Relaxed surfaces of Zr3GaC (Cmcm)

Miller indices refer to the conventional cell with roughly a = 3.4 Å, b = 11.6 Å, c = 9.1 Å. A slab's termination, or an adsorbate's site, needn't be the most stable one. Unless it was free, the lattice is the bulk crystal's, which may come from another functional.

A (130) slab (6 C, 6 Ga and 18 Zr atoms), relaxed in RPBE:
30
Lattice="7.7791 0 0 0 9.1034 0 0 0 21.3941" pbc="T T F"
Ga 2.086 6.828 7.537
Zr 7.647 4.891 7.85
Zr 7.647 8.764 7.85
Zr 5.082 6.828 7.969
C 5.53 0.024 8.201
C 5.53 4.527 8.201
Ga 1.058 2.276 8.397
Zr 3.323 0.423 8.5
Zr 3.323 4.129 8.5
Zr 5.978 2.276 8.767
Ga 7.735 6.828 9.872
Zr 2.827 6.828 10.31
Zr 5.504 5.021 10.562
Zr 5.504 8.634 10.562
C 3.22 0 10.697
C 3.22 4.552 10.697
Zr 0.936 0.469 10.832
Zr 0.936 4.082 10.832
Zr 3.612 2.276 11.084
Ga 6.484 2.276 11.522
Zr 0.462 6.828 12.627
Zr 3.117 4.974 12.894
Zr 3.117 8.681 12.894
Ga 5.382 6.828 12.997
C 0.91 4.576 13.193
C 0.91 9.079 13.193
Zr 1.358 2.276 13.425
Zr 6.572 0.339 13.544
Zr 6.572 4.212 13.544
Ga 4.354 2.276 13.857

A (130) slab with H added as an adsorbate (6 C, 6 Ga, 1 H and 18 Zr atoms), relaxed in RPBE with the first 16 atoms held:
31
Lattice="7.7791 0 0 0 9.1034 0 0 0 21.3941" pbc="T T F"
Ga 2.086 6.828 6.287
Zr 7.647 4.891 6.6
Zr 7.647 8.764 6.6
Zr 5.082 6.828 6.719
C 5.53 0.024 6.951
C 5.53 4.527 6.951
Ga 1.058 2.276 7.147
Zr 3.323 0.423 7.25
Zr 3.323 4.129 7.25
Zr 5.978 2.276 7.517
Ga 7.735 6.828 8.622
Zr 2.827 6.828 9.06
Zr 5.504 5.021 9.312
Zr 5.504 8.634 9.312
C 3.22 0 9.447
C 3.22 4.552 9.447
Zr 0.942 0.456 9.581
Zr 0.942 4.096 9.581
Zr 3.625 2.276 9.814
Ga 6.496 2.276 10.229
Zr 0.432 6.828 11.409
Zr 3.121 4.965 11.646
Zr 3.121 8.69 11.646
Ga 5.381 6.828 11.757
C 0.909 4.573 11.936
C 0.909 9.083 11.936
Zr 1.373 2.276 12.177
Zr 6.578 0.432 12.323
Zr 6.578 4.121 12.322
Ga 4.289 2.276 12.57
H 7.361 2.276 13.224

A (130) slab with H added as an adsorbate (6 C, 6 Ga, 1 H and 18 Zr atoms), relaxed in RPBE with the first 16 atoms held:
31
Lattice="7.7791 0 0 0 9.1034 0 0 0 21.3941" pbc="T T F"
Ga 2.086 6.828 6.287
Zr 7.647 4.891 6.6
Zr 7.647 8.764 6.6
Zr 5.082 6.828 6.719
C 5.53 0.024 6.951
C 5.53 4.527 6.951
Ga 1.058 2.276 7.147
Zr 3.323 0.423 7.25
Zr 3.323 4.129 7.25
Zr 5.978 2.276 7.517
Ga 7.735 6.828 8.622
Zr 2.827 6.828 9.06
Zr 5.504 5.021 9.312
Zr 5.504 8.634 9.312
C 3.22 0 9.447
C 3.22 4.552 9.447
Zr 0.942 0.465 9.589
Zr 0.942 4.087 9.588
Zr 3.613 2.276 9.838
Ga 6.476 2.276 10.264
Zr 0.508 6.827 11.419
Zr 3.102 5.012 11.672
Ga 5.428 6.828 11.718
Zr 3.102 8.643 11.672
C 0.89 0.004 11.94
C 0.89 4.548 11.94
Zr 1.364 2.276 12.171
Zr 6.55 0.344 12.281
Zr 6.549 4.207 12.281
H 2.347 6.827 12.416
Ga 4.347 2.274 12.599

A (130) slab with OH added as an adsorbate (6 C, 6 Ga, 1 H, 1 O and 18 Zr atoms), relaxed in RPBE with the first 16 atoms held:
32
Lattice="7.7791 0 0 0 9.1034 0 0 0 21.3941" pbc="T T F"
Ga 2.086 6.828 6.287
Zr 7.647 4.891 6.6
Zr 7.647 8.764 6.6
Zr 5.082 6.828 6.719
C 5.53 0.024 6.951
C 5.53 4.527 6.951
Ga 1.058 2.276 7.147
Zr 3.323 0.423 7.25
Zr 3.323 4.129 7.25
Zr 5.978 2.276 7.517
Ga 7.735 6.828 8.622
Zr 2.827 6.828 9.06
Zr 5.504 5.021 9.312
Zr 5.504 8.634 9.312
C 3.22 0 9.447
C 3.22 4.552 9.447
Zr 0.943 0.45 9.567
Zr 0.943 4.102 9.567
Zr 3.63 2.276 9.809
Ga 6.518 2.276 10.251
Zr 0.427 6.827 11.392
Zr 3.115 4.957 11.65
Zr 3.115 8.698 11.65
Ga 5.386 6.827 11.792
C 0.887 4.592 11.898
C 0.887 9.063 11.898
Zr 1.314 2.276 12.182
Zr 6.579 0.428 12.357
Zr 6.579 4.124 12.357
Ga 4.132 2.276 12.594
O 7.301 2.275 13.611
H 7.399 2.274 14.578

A (130) slab with OH added as an adsorbate (6 C, 6 Ga, 1 H, 1 O and 18 Zr atoms), relaxed in RPBE with the first 16 atoms held:
32
Lattice="7.7791 0 0 0 9.1034 0 0 0 21.3941" pbc="T T F"
Ga 2.086 6.828 6.287
Zr 7.647 4.891 6.6
Zr 7.647 8.764 6.6
Zr 5.082 6.828 6.719
C 5.53 0.024 6.951
C 5.53 4.527 6.951
Ga 1.058 2.276 7.147
Zr 3.323 0.423 7.25
Zr 3.323 4.129 7.25
Zr 5.978 2.276 7.517
Ga 7.735 6.828 8.622
Zr 2.827 6.828 9.06
Zr 5.504 5.021 9.312
Zr 5.504 8.634 9.312
C 3.22 0 9.447
C 3.22 4.552 9.447
Zr 0.951 0.47 9.577
Zr 0.951 4.082 9.577
Zr 3.625 2.276 9.838
Ga 6.485 2.276 10.248
Zr 0.556 6.828 11.442
Ga 5.522 6.828 11.627
Zr 3.099 5.012 11.691
Zr 3.099 8.643 11.691
C 0.874 0.047 11.903
C 0.874 4.505 11.903
Zr 1.37 2.276 12.168
Zr 6.548 0.353 12.263
Zr 6.548 4.199 12.263
Ga 4.34 2.277 12.596
O 2.429 6.828 12.891
H 2.165 6.83 13.826

A (130) slab with OH added as an adsorbate (6 C, 6 Ga, 1 H, 1 O and 18 Zr atoms), relaxed in RPBE with the first 16 atoms held:
32
Lattice="7.7791 0 0 0 9.1034 0 0 0 21.3941" pbc="T T F"
Ga 2.086 6.828 6.287
Zr 7.647 4.891 6.6
Zr 7.647 8.764 6.6
Zr 5.082 6.828 6.719
C 5.53 0.024 6.951
C 5.53 4.527 6.951
Ga 1.058 2.276 7.147
Zr 3.323 0.423 7.25
Zr 3.323 4.129 7.25
Zr 5.978 2.276 7.517
Ga 7.735 6.828 8.622
Zr 2.827 6.828 9.06
Zr 5.504 5.021 9.312
Zr 5.504 8.634 9.312
C 3.22 0 9.447
C 3.22 4.552 9.447
Zr 0.944 0.466 9.577
Zr 0.933 4.077 9.586
Zr 3.606 2.279 9.806
Ga 6.479 2.254 10.315
Zr 0.475 6.825 11.393
Zr 3.124 4.961 11.647
Zr 3.129 8.68 11.64
Ga 5.384 6.832 11.699
C 0.943 9.07 11.924
C 0.922 4.577 11.953
Zr 1.378 2.277 12.158
Zr 6.577 4.223 12.284
Zr 6.649 0.319 12.627
Ga 4.36 2.286 12.552
O 6.751 0.092 14.577
H 7.251 8.893 15.344

A (010) slab (4 C, 4 Ga and 12 Zr atoms), relaxed in RPBE:
20
Lattice="3.4384 0 0 0 9.1034 0 0 0 26.5854" pbc="T T F"
Ga 0 2.276 7.677
Zr 0 5.038 8.956
Zr 0 8.617 8.956
Zr 1.719 2.276 9.877
C 1.719 4.587 10.347
C 1.719 9.068 10.347
Zr 1.719 6.828 11.016
Zr 0 0.401 11.862
Zr 0 4.151 11.862
Ga 1.719 2.276 13.269
Ga 0 6.828 13.317
Zr 1.719 4.952 14.723
Zr 1.719 8.703 14.723
Zr 0 2.276 15.57
C 0 0.035 16.239
C 0 4.516 16.239
Zr 0 6.828 16.708
Zr 1.719 0.486 17.63
Zr 1.719 4.066 17.63
Ga 1.719 6.828 18.909

A (010) slab with H added as an adsorbate (8 C, 8 Ga, 1 H and 24 Zr atoms), relaxed in RPBE with the first 28 atoms held:
41
Lattice="6.8767 0 0 0 9.1034 0 0 0 26.5854" pbc="T T F"
Ga 0 2.276 6.427
Ga 3.438 2.276 6.427
Zr 0 5.038 7.706
Zr 3.438 5.038 7.706
Zr 0 8.617 7.706
Zr 3.438 8.617 7.706
Zr 1.719 2.276 8.627
Zr 5.158 2.276 8.627
C 1.719 4.587 9.097
C 5.158 4.587 9.097
C 1.719 9.068 9.097
C 5.158 9.068 9.097
Zr 1.719 6.828 9.766
Zr 5.158 6.828 9.766
Zr 0 0.401 10.612
Zr 3.438 0.401 10.612
Zr 0 4.151 10.612
Zr 3.438 4.151 10.612
Ga 1.719 2.276 12.019
Ga 5.158 2.276 12.019
Ga 0 6.828 12.067
Ga 3.438 6.828 12.067
Zr 1.719 4.952 13.473
Zr 5.158 4.952 13.473
Zr 1.719 8.703 13.473
Zr 5.158 8.703 13.473
Zr 0 2.276 14.32
Zr 3.438 2.276 14.32
C 0.008 0.037 14.992
C 3.431 0.037 14.992
C 0.008 4.515 14.992
C 3.431 4.515 14.992
Zr 3.453 6.828 15.474
Zr 6.862 6.828 15.474
Zr 5.158 0.472 16.372
Zr 1.719 0.594 16.417
Zr 1.719 3.958 16.417
Zr 5.158 4.08 16.372
Ga 1.719 6.828 17.648
H 1.719 2.276 17.673
Ga 5.158 6.827 17.673

A (010) slab with H added as an adsorbate (8 C, 8 Ga, 1 H and 24 Zr atoms), relaxed in RPBE with the first 28 atoms held:
41
Lattice="6.8767 0 0 0 9.1034 0 0 0 26.5854" pbc="T T F"
Ga 0 2.276 6.427
Ga 3.438 2.276 6.427
Zr 0 5.038 7.706
Zr 3.438 5.038 7.706
Zr 0 8.617 7.706
Zr 3.438 8.617 7.706
Zr 1.719 2.276 8.627
Zr 5.158 2.276 8.627
C 1.719 4.587 9.097
C 5.158 4.587 9.097
C 1.719 9.068 9.097
C 5.158 9.068 9.097
Zr 1.719 6.828 9.766
Zr 5.158 6.828 9.766
Zr 0 0.401 10.612
Zr 3.438 0.401 10.612
Zr 0 4.151 10.612
Zr 3.438 4.151 10.612
Ga 1.719 2.276 12.019
Ga 5.158 2.276 12.019
Ga 0 6.828 12.067
Ga 3.438 6.828 12.067
Zr 1.719 4.952 13.473
Zr 5.158 4.952 13.473
Zr 1.719 8.703 13.473
Zr 5.158 8.703 13.473
Zr 0 2.276 14.32
Zr 3.438 2.276 14.32
C 0 0.026 14.974
C 3.439 0.035 14.993
C 0 4.526 14.974
C 3.439 4.516 14.993
Zr 3.44 6.828 15.454
Zr 6.873 6.828 15.493
Zr 1.718 0.491 16.371
Zr 5.158 0.499 16.371
Zr 1.718 4.06 16.371
Zr 5.158 4.053 16.371
H 6.842 2.276 16.648
Ga 1.753 6.828 17.671
Ga 5.122 6.828 17.673

A (010) slab with H added as an adsorbate (8 C, 8 Ga, 1 H and 24 Zr atoms), relaxed in RPBE with the first 28 atoms held:
41
Lattice="6.8767 0 0 0 9.1034 0 0 0 26.5854" pbc="T T F"
Ga 0 2.276 6.427
Ga 3.438 2.276 6.427
Zr 0 5.038 7.706
Zr 3.438 5.038 7.706
Zr 0 8.617 7.706
Zr 3.438 8.617 7.706
Zr 1.719 2.276 8.627
Zr 5.158 2.276 8.627
C 1.719 4.587 9.097
C 5.158 4.587 9.097
C 1.719 9.068 9.097
C 5.158 9.068 9.097
Zr 1.719 6.828 9.766
Zr 5.158 6.828 9.766
Zr 0 0.401 10.612
Zr 3.438 0.401 10.612
Zr 0 4.151 10.612
Zr 3.438 4.151 10.612
Ga 1.719 2.276 12.019
Ga 5.158 2.276 12.019
Ga 0 6.828 12.067
Ga 3.438 6.828 12.067
Zr 1.719 4.952 13.473
Zr 5.158 4.952 13.473
Zr 1.719 8.703 13.473
Zr 5.158 8.703 13.473
Zr 0 2.276 14.32
Zr 3.438 2.276 14.32
C 3.44 0.034 14.988
C 6.876 0.034 14.989
C 3.44 4.518 14.988
C 6.876 4.518 14.989
Zr 0.065 6.828 15.482
Zr 3.372 6.827 15.48
Zr 1.72 0.486 16.382
Zr 5.158 0.463 16.38
Zr 1.72 4.066 16.382
Zr 5.158 4.089 16.38
Ga 5.154 6.827 17.601
Ga 1.731 6.826 17.83
H 1.719 6.823 19.412

A (010) slab with OH added as an adsorbate (8 C, 8 Ga, 1 H, 1 O and 24 Zr atoms), relaxed in RPBE with the first 28 atoms held:
42
Lattice="6.8767 0 0 0 9.1034 0 0 0 26.5854" pbc="T T F"
Ga 0 2.276 6.427
Ga 3.438 2.276 6.427
Zr 0 5.038 7.706
Zr 3.438 5.038 7.706
Zr 0 8.617 7.706
Zr 3.438 8.617 7.706
Zr 1.719 2.276 8.627
Zr 5.158 2.276 8.627
C 1.719 4.587 9.097
C 5.158 4.587 9.097
C 1.719 9.068 9.097
C 5.158 9.068 9.097
Zr 1.719 6.828 9.766
Zr 5.158 6.828 9.766
Zr 0 0.401 10.612
Zr 3.438 0.401 10.612
Zr 0 4.151 10.612
Zr 3.438 4.151 10.612
Ga 1.719 2.276 12.019
Ga 5.158 2.276 12.019
Ga 0 6.828 12.067
Ga 3.438 6.828 12.067
Zr 1.719 4.952 13.473
Zr 5.158 4.952 13.473
Zr 1.719 8.703 13.473
Zr 5.158 8.703 13.473
Zr 0 2.276 14.32
Zr 3.438 2.276 14.32
C 0.012 0.035 15.004
C 3.426 0.03 14.998
C 0.012 4.516 15.004
C 3.426 4.521 14.998
Zr 3.437 6.827 15.497
Zr 6.873 6.827 15.49
Zr 5.149 0.462 16.368
Zr 1.714 0.599 16.439
Zr 1.715 3.952 16.439
Zr 5.149 4.09 16.369
Ga 1.708 6.835 17.675
Ga 5.159 6.828 17.679
O 1.529 2.275 17.927
H 2.029 2.278 18.76

A (010) slab with OH added as an adsorbate (8 C, 8 Ga, 1 H, 1 O and 24 Zr atoms), relaxed in RPBE with the first 28 atoms held:
42
Lattice="6.8767 0 0 0 9.1034 0 0 0 26.5854" pbc="T T F"
Ga 0 2.276 6.427
Ga 3.438 2.276 6.427
Zr 0 5.038 7.706
Zr 3.438 5.038 7.706
Zr 0 8.617 7.706
Zr 3.438 8.617 7.706
Zr 1.719 2.276 8.627
Zr 5.158 2.276 8.627
C 1.719 4.587 9.097
C 5.158 4.587 9.097
C 1.719 9.068 9.097
C 5.158 9.068 9.097
Zr 1.719 6.828 9.766
Zr 5.158 6.828 9.766
Zr 0 0.401 10.612
Zr 3.438 0.401 10.612
Zr 0 4.151 10.612
Zr 3.438 4.151 10.612
Ga 1.719 2.276 12.019
Ga 5.158 2.276 12.019
Ga 0 6.828 12.067
Ga 3.438 6.828 12.067
Zr 1.719 4.952 13.473
Zr 5.158 4.952 13.473
Zr 1.719 8.703 13.473
Zr 5.158 8.703 13.473
Zr 0 2.276 14.32
Zr 3.438 2.276 14.32
C 3.438 0.033 15.005
C 0 0.058 15.001
C 0 4.495 15
C 3.438 4.519 15.006
Zr 0 6.828 15.476
Zr 3.438 6.827 15.509
Zr 1.71 0.526 16.397
Zr 5.167 0.526 16.397
Zr 1.707 4.025 16.398
Zr 5.169 4.025 16.398
O 0 2.298 17.464
Ga 1.683 6.828 17.677
Ga 5.194 6.828 17.677
H 0 2.297 18.439

A (011) slab (6 C, 6 Ga and 18 Zr atoms), relaxed in RPBE:
30
Lattice="3.4384 0 0 0 14.7828 0 0 0 25.061" pbc="T T F"
Zr 0 13.801 7.699
Zr 1.719 11.145 7.817
Zr 0 3.107 8.423
C 1.719 4.523 8.824
Ga 1.719 0.857 8.989
Ga 1.719 8.354 8.958
C 0 12.006 9.016
Zr 0 5.979 9.421
Zr 1.719 12.895 10.298
Zr 0 10.165 10.44
Zr 1.719 3.596 11.041
Zr 0 0.841 11.309
Zr 1.719 7.751 11.893
Ga 0 5.449 12.398
C 1.719 1.785 12.53
C 0 9.177 12.53
Ga 0 12.905 12.663
Zr 1.719 10.603 13.168
Zr 0 2.73 13.752
Zr 1.719 14.757 14.02
Zr 0 8.189 14.621
Zr 1.719 5.459 14.763
Zr 0 12.375 15.64
C 0 6.348 16.045
Ga 1.719 2.714 16.072
Ga 1.719 9.999 16.103
C 1.719 13.83 16.237
Zr 0 0.464 16.638
Zr 1.719 7.209 17.244
Zr 0 4.553 17.361

A (011) slab with H added as an adsorbate (12 C, 12 Ga, 1 H and 36 Zr atoms), relaxed in RPBE with the first 40 atoms held:
61
Lattice="6.8767 0 0 0 14.7828 0 0 0 25.061" pbc="T T F"
Zr 0 13.801 6.449
Zr 3.438 13.801 6.449
Zr 1.719 11.145 6.567
Zr 5.158 11.145 6.567
Zr 0 3.107 7.173
Zr 3.438 3.107 7.173
C 1.719 4.523 7.574
C 5.158 4.523 7.574
Ga 1.719 0.857 7.739
Ga 5.158 0.857 7.739
Ga 1.719 8.354 7.708
Ga 5.158 8.354 7.708
C 0 12.006 7.766
C 3.438 12.006 7.766
Zr 0 5.979 8.171
Zr 3.438 5.979 8.171
Zr 1.719 12.895 9.048
Zr 5.158 12.895 9.048
Zr 0 10.165 9.19
Zr 3.438 10.165 9.19
Zr 1.719 3.596 9.791
Zr 5.158 3.596 9.791
Zr 0 0.841 10.059
Zr 3.438 0.841 10.059
Zr 1.719 7.751 10.643
Zr 5.158 7.751 10.643
Ga 0 5.449 11.148
Ga 3.438 5.449 11.148
C 1.719 1.785 11.28
C 5.158 1.785 11.28
C 0 9.177 11.28
C 3.438 9.177 11.28
Ga 0 12.905 11.413
Ga 3.438 12.905 11.413
Zr 1.719 10.603 11.918
Zr 5.158 10.603 11.918
Zr 0 2.73 12.502
Zr 3.438 2.73 12.502
Zr 1.719 14.757 12.77
Zr 5.158 14.757 12.77
Zr 0.012 8.192 13.385
Zr 3.427 8.192 13.385
Zr 1.719 5.451 13.505
Zr 5.158 5.454 13.518
Zr 0.003 12.376 14.382
Zr 3.436 12.376 14.382
Ga 1.719 2.697 14.811
Ga 5.158 2.691 14.804
C 0.003 6.341 14.803
C 3.435 6.341 14.803
Ga 5.158 10.011 14.841
Ga 1.719 10.011 14.856
C 1.719 13.827 14.986
C 5.158 13.827 14.988
Zr 3.439 0.457 15.394
Zr 6.876 0.457 15.394
Zr 1.719 7.232 15.974
Zr 5.158 7.197 15.981
Zr 3.439 4.521 16.092
Zr 6.876 4.521 16.092
H 1.719 5.402 17.076

A (011) slab with H added as an adsorbate (12 C, 12 Ga, 1 H and 36 Zr atoms), relaxed in RPBE with the first 40 atoms held:
61
Lattice="6.8767 0 0 0 14.7828 0 0 0 25.061" pbc="T T F"
Zr 0 13.801 6.449
Zr 3.438 13.801 6.449
Zr 1.719 11.145 6.567
Zr 5.158 11.145 6.567
Zr 0 3.107 7.173
Zr 3.438 3.107 7.173
C 1.719 4.523 7.574
C 5.158 4.523 7.574
Ga 1.719 0.857 7.739
Ga 5.158 0.857 7.739
Ga 1.719 8.354 7.708
Ga 5.158 8.354 7.708
C 0 12.006 7.766
C 3.438 12.006 7.766
Zr 0 5.979 8.171
Zr 3.438 5.979 8.171
Zr 1.719 12.895 9.048
Zr 5.158 12.895 9.048
Zr 0 10.165 9.19
Zr 3.438 10.165 9.19
Zr 1.719 3.596 9.791
Zr 5.158 3.596 9.791
Zr 0 0.841 10.059
Zr 3.438 0.841 10.059
Zr 1.719 7.751 10.643
Zr 5.158 7.751 10.643
Ga 0 5.449 11.148
Ga 3.438 5.449 11.148
C 1.719 1.785 11.28
C 5.158 1.785 11.28
C 0 9.177 11.28
C 3.438 9.177 11.28
Ga 0 12.905 11.413
Ga 3.438 12.905 11.413
Zr 1.719 10.603 11.918
Zr 5.158 10.603 11.918
Zr 0 2.73 12.502
Zr 3.438 2.73 12.502
Zr 1.719 14.757 12.77
Zr 5.158 14.757 12.77
Zr 0 8.201 13.375
Zr 3.438 8.205 13.383
Zr 1.725 5.468 13.507
Zr 5.152 5.468 13.507
Zr 0 12.369 14.386
Zr 3.438 12.373 14.389
C 0 6.345 14.737
Ga 1.696 2.707 14.826
Ga 5.181 2.707 14.826
C 3.438 6.382 14.83
Ga 1.719 9.997 14.857
Ga 5.158 9.997 14.857
C 1.719 13.827 14.986
C 5.158 13.827 14.986
Zr 0 0.453 15.398
Zr 3.438 0.468 15.385
Zr 1.668 7.187 16.016
Zr 5.209 7.187 16.016
Zr 3.438 4.527 16.061
Zr 0 4.603 16.125
H 0 6.473 17.316

A (011) slab with OH added as an adsorbate (12 C, 12 Ga, 1 H, 1 O and 36 Zr atoms), relaxed in RPBE with the first 40 atoms held:
62
Lattice="6.8767 0 0 0 14.7828 0 0 0 25.061" pbc="T T F"
Zr 0 13.801 6.449
Zr 3.438 13.801 6.449
Zr 1.719 11.145 6.567
Zr 5.158 11.145 6.567
Zr 0 3.107 7.173
Zr 3.438 3.107 7.173
C 1.719 4.523 7.574
C 5.158 4.523 7.574
Ga 1.719 0.857 7.739
Ga 5.158 0.857 7.739
Ga 1.719 8.354 7.708
Ga 5.158 8.354 7.708
C 0 12.006 7.766
C 3.438 12.006 7.766
Zr 0 5.979 8.171
Zr 3.438 5.979 8.171
Zr 1.719 12.895 9.048
Zr 5.158 12.895 9.048
Zr 0 10.165 9.19
Zr 3.438 10.165 9.19
Zr 1.719 3.596 9.791
Zr 5.158 3.596 9.791
Zr 0 0.841 10.059
Zr 3.438 0.841 10.059
Zr 1.719 7.751 10.643
Zr 5.158 7.751 10.643
Ga 0 5.449 11.148
Ga 3.438 5.449 11.148
C 1.719 1.785 11.28
C 5.158 1.785 11.28
C 0 9.177 11.28
C 3.438 9.177 11.28
Ga 0 12.905 11.413
Ga 3.438 12.905 11.413
Zr 1.719 10.603 11.918
Zr 5.158 10.603 11.918
Zr 0 2.73 12.502
Zr 3.438 2.73 12.502
Zr 1.719 14.757 12.77
Zr 5.158 14.757 12.77
Zr 0.014 8.195 13.38
Zr 3.425 8.195 13.379
Zr 5.157 5.448 13.521
Zr 1.719 5.452 13.512
Zr 0.003 12.375 14.381
Zr 3.435 12.375 14.381
Ga 1.719 2.704 14.804
Ga 5.157 2.682 14.802
C 0.007 6.34 14.815
C 3.431 6.339 14.814
Ga 5.157 10.022 14.834
Ga 1.719 9.996 14.875
C 1.719 13.826 14.986
C 5.157 13.825 14.987
Zr 3.44 0.456 15.393
Zr 6.875 0.456 15.393
Zr 1.719 7.222 15.976
Zr 5.157 7.237 15.95
Zr 0 4.519 16.103
Zr 3.439 4.519 16.104
O 1.718 5.277 17.408
H 1.717 5.396 18.371

A (011) slab with OH added as an adsorbate (12 C, 12 Ga, 1 H, 1 O and 36 Zr atoms), relaxed in RPBE with the first 40 atoms held:
62
Lattice="6.8767 0 0 0 14.7828 0 0 0 25.061" pbc="T T F"
Zr 0 13.801 6.449
Zr 3.438 13.801 6.449
Zr 1.719 11.145 6.567
Zr 5.158 11.145 6.567
Zr 0 3.107 7.173
Zr 3.438 3.107 7.173
C 1.719 4.523 7.574
C 5.158 4.523 7.574
Ga 1.719 0.857 7.739
Ga 5.158 0.857 7.739
Ga 1.719 8.354 7.708
Ga 5.158 8.354 7.708
C 0 12.006 7.766
C 3.438 12.006 7.766
Zr 0 5.979 8.171
Zr 3.438 5.979 8.171
Zr 1.719 12.895 9.048
Zr 5.158 12.895 9.048
Zr 0 10.165 9.19
Zr 3.438 10.165 9.19
Zr 1.719 3.596 9.791
Zr 5.158 3.596 9.791
Zr 0 0.841 10.059
Zr 3.438 0.841 10.059
Zr 1.719 7.751 10.643
Zr 5.158 7.751 10.643
Ga 0 5.449 11.148
Ga 3.438 5.449 11.148
C 1.719 1.785 11.28
C 5.158 1.785 11.28
C 0 9.177 11.28
C 3.438 9.177 11.28
Ga 0 12.905 11.413
Ga 3.438 12.905 11.413
Zr 1.719 10.603 11.918
Zr 5.158 10.603 11.918
Zr 0 2.73 12.502
Zr 3.438 2.73 12.502
Zr 1.719 14.757 12.77
Zr 5.158 14.757 12.77
Zr 0 8.192 13.355
Zr 3.438 8.211 13.429
Zr 1.72 5.479 13.526
Zr 5.157 5.479 13.526
Zr 0 12.374 14.386
Zr 3.438 12.36 14.386
Ga 1.753 2.693 14.809
Ga 5.124 2.693 14.809
C 0 6.351 14.796
C 3.439 6.373 14.833
Ga 1.686 10.01 14.822
Ga 5.191 10.01 14.822
C 1.718 13.822 14.987
C 5.158 13.822 14.987
Zr 3.438 0.443 15.401
Zr 0 0.468 15.383
Zr 0 4.477 16.06
Zr 3.438 4.58 16.098
Zr 1.6 7.216 16.105
Zr 5.277 7.216 16.105
O 0 7.981 17.454
H 0 8.95 17.55

A (011) slab with OH added as an adsorbate (12 C, 12 Ga, 1 H, 1 O and 36 Zr atoms), relaxed in RPBE with the first 40 atoms held:
62
Lattice="6.8767 0 0 0 14.7828 0 0 0 25.061" pbc="T T F"
Zr 0 13.801 6.449
Zr 3.438 13.801 6.449
Zr 1.719 11.145 6.567
Zr 5.158 11.145 6.567
Zr 0 3.107 7.173
Zr 3.438 3.107 7.173
C 1.719 4.523 7.574
C 5.158 4.523 7.574
Ga 1.719 0.857 7.739
Ga 5.158 0.857 7.739
Ga 1.719 8.354 7.708
Ga 5.158 8.354 7.708
C 0 12.006 7.766
C 3.438 12.006 7.766
Zr 0 5.979 8.171
Zr 3.438 5.979 8.171
Zr 1.719 12.895 9.048
Zr 5.158 12.895 9.048
Zr 0 10.165 9.19
Zr 3.438 10.165 9.19
Zr 1.719 3.596 9.791
Zr 5.158 3.596 9.791
Zr 0 0.841 10.059
Zr 3.438 0.841 10.059
Zr 1.719 7.751 10.643
Zr 5.158 7.751 10.643
Ga 0 5.449 11.148
Ga 3.438 5.449 11.148
C 1.719 1.785 11.28
C 5.158 1.785 11.28
C 0 9.177 11.28
C 3.438 9.177 11.28
Ga 0 12.905 11.413
Ga 3.438 12.905 11.413
Zr 1.719 10.603 11.918
Zr 5.158 10.603 11.918
Zr 0 2.73 12.502
Zr 3.438 2.73 12.502
Zr 1.719 14.757 12.77
Zr 5.158 14.757 12.77
Zr 3.44 8.204 13.394
Zr 6.875 8.204 13.394
Zr 1.719 5.494 13.532
Zr 5.158 5.459 13.513
Zr 0 12.372 14.381
Zr 3.438 12.372 14.381
Ga 1.719 2.699 14.816
Ga 5.158 2.699 14.805
C 3.447 6.364 14.82
C 6.868 6.364 14.82
Ga 1.719 10.011 14.821
Ga 5.158 10.005 14.84
C 1.719 13.826 14.99
C 5.158 13.824 14.989
Zr 3.44 0.456 15.391
Zr 6.875 0.456 15.391
Zr 5.158 7.2 16.016
Zr 3.442 4.533 16.087
Zr 6.874 4.533 16.087
Zr 1.719 7.234 16.165
O 1.719 7.986 18.005
H 1.719 7.91 18.966

A (010) slab with H added as an adsorbate (8 C, 8 Ga, 1 H and 24 Zr atoms), relaxed in RPBE with the first 22 atoms held:
41
Lattice="6.8767 0 0 0 9.1034 0 0 0 26.5854" pbc="T T F"
Ga 0 2.276 6.427
Ga 3.438 2.276 6.427
Zr 0 5.038 7.706
Zr 3.438 5.038 7.706
Zr 0 8.617 7.706
Zr 3.438 8.617 7.706
Zr 1.719 2.276 8.627
Zr 5.158 2.276 8.627
C 1.719 4.587 9.097
C 5.158 4.587 9.097
C 1.719 9.068 9.097
C 5.158 9.068 9.097
Zr 1.719 6.828 9.766
Zr 5.158 6.828 9.766
Zr 0 0.401 10.612
Zr 3.438 0.401 10.612
Zr 0 4.151 10.612
Zr 3.438 4.151 10.612
Ga 1.719 2.276 12.019
Ga 5.158 2.276 12.019
Ga 0 6.828 12.067
Ga 3.438 6.828 12.067
Zr 1.719 4.96 13.506
Zr 5.158 4.955 13.475
Zr 1.719 8.695 13.506
Zr 5.158 8.7 13.475
Zr 3.452 2.276 14.311
Zr 6.863 2.276 14.311
C 0.006 0.038 15
C 3.432 0.038 15
C 0.006 4.514 15
C 3.432 4.514 15
Zr 3.455 6.828 15.488
Zr 6.86 6.828 15.488
Zr 5.158 0.476 16.377
Zr 1.719 0.598 16.424
Zr 1.719 3.953 16.424
Zr 5.158 4.076 16.377
H 1.719 2.276 17.679
Ga 1.719 6.828 17.663
Ga 5.158 6.828 17.685

A (010) slab with OH added as an adsorbate (8 C, 8 Ga, 1 H, 1 O and 24 Zr atoms), relaxed in RPBE with the first 22 atoms held:
42
Lattice="6.8767 0 0 0 9.1034 0 0 0 26.5854" pbc="T T F"
Ga 0 2.276 6.427
Ga 3.438 2.276 6.427
Zr 0 5.038 7.706
Zr 3.438 5.038 7.706
Zr 0 8.617 7.706
Zr 3.438 8.617 7.706
Zr 1.719 2.276 8.627
Zr 5.158 2.276 8.627
C 1.719 4.587 9.097
C 5.158 4.587 9.097
C 1.719 9.068 9.097
C 5.158 9.068 9.097
Zr 1.719 6.828 9.766
Zr 5.158 6.828 9.766
Zr 0 0.401 10.612
Zr 3.438 0.401 10.612
Zr 0 4.151 10.612
Zr 3.438 4.151 10.612
Ga 1.719 2.276 12.019
Ga 5.158 2.276 12.019
Ga 0 6.828 12.067
Ga 3.438 6.828 12.067
Zr 1.72 4.964 13.507
Zr 5.157 4.961 13.475
Zr 1.72 8.69 13.507
Zr 5.157 8.693 13.476
Zr 0.007 2.275 14.292
Zr 3.43 2.275 14.305
C 0.008 0.037 15.011
C 3.43 0.031 15.007
C 0.008 4.513 15.011
C 3.43 4.519 15.006
Zr 3.44 6.826 15.517
Zr 6.871 6.826 15.507
Zr 5.15 0.468 16.371
Zr 1.713 0.605 16.445
Zr 1.713 3.945 16.444
Zr 5.15 4.082 16.37
Ga 1.707 6.825 17.689
Ga 5.16 6.826 17.695
O 1.522 2.275 17.934
H 2.014 2.274 18.772
